Relaxed point defects in Pb4Zr3TiO12 (Pm)

Each is one defect in a periodic cell, named by the atoms that it adds and removes. Nearby atoms may have rearranged, and its site needn't be the most stable one. Unless it was free, the lattice is the bulk crystal's, which may come from another functional.

One Ti vacancy (O48Pb16Ti3Zr12), relaxed in r2SCAN:
79
Lattice="8.3108 0 5.8362 16.8462 0 0.0283 16.8462 11.5913 0.0283" pbc="T T T"
Pb 12.719 0.001 0.047
Pb 20.821 5.797 0.056
O 19.321 1.344 0.964
O 6.74 1.405 0.977
O 10.943 1.375 0.982
O 15.094 1.4 1
O 19.322 10.25 0.962
O 23.586 10.188 1.005
O 27.79 10.219 1.009
O 31.937 10.195 1.026
O 19.418 4.295 1.073
O 19.418 7.299 1.073
O 10.933 4.443 1.158
O 23.635 4.407 1.184
O 15.263 4.468 1.16
O 15.262 7.124 1.159
O 27.779 7.15 1.187
O 23.635 7.186 1.184
O 4.446 0 2.353
O 8.664 0 2.403
O 12.911 0.001 2.372
O 33.962 11.589 2.39
O 12.995 5.796 2.548
O 21.599 5.796 2.496
O 25.64 5.796 2.536
Zr 6.431 0.001 2.634
Zr 10.668 0.001 2.619
Zr 14.912 0.001 2.633
Pb 20.846 3.369 2.633
Ti 14.752 5.797 2.626
Ti 23.361 5.797 2.626
Pb 20.847 8.226 2.634
Zr 19.167 0.001 2.671
Ti 27.419 5.796 2.653
Pb 16.783 2.912 2.847
Pb 8.292 2.957 2.814
Pb 25.138 8.637 2.842
Pb 16.787 8.683 2.849
Pb 12.524 3.051 2.866
Pb 29.37 8.542 2.894
O 18.651 5.796 3.623
O 10.906 1.559 3.864
O 15.167 1.564 3.922
O 23.459 1.574 3.938
O 19.208 1.673 3.868
O 15.189 4.426 3.887
O 27.701 4.389 3.935
O 27.701 7.203 3.936
O 32.035 7.166 3.916
O 36.054 9.917 3.894
O 23.458 10.018 3.937
O 27.753 10.033 3.891
O 32.013 10.028 3.949
O 23.619 4.435 3.991
O 23.62 7.158 3.991
O 19.374 4.643 4.08
O 19.372 6.949 4.08
O 12.869 2.943 5.294
O 17.074 3.048 5.333
O 29.715 8.651 5.323
O 25.425 2.914 5.355
O 21.22 3.106 5.381
O 21.219 8.486 5.38
O 33.92 8.546 5.361
O 25.424 8.682 5.355
Zr 27.418 2.896 5.518
Zr 14.853 2.971 5.523
Zr 23.227 2.955 5.543
Zr 23.227 8.637 5.543
Zr 27.418 8.697 5.518
Zr 19.07 2.907 5.584
Pb 25.063 5.796 5.597
Zr 31.699 8.621 5.551
Zr 35.917 8.686 5.612
Pb 8.344 -0.001 5.818
Pb 12.495 0.001 5.798
Pb 16.684 0.001 5.819
Pb 16.745 5.796 5.789
Pb 20.938 5.796 5.835
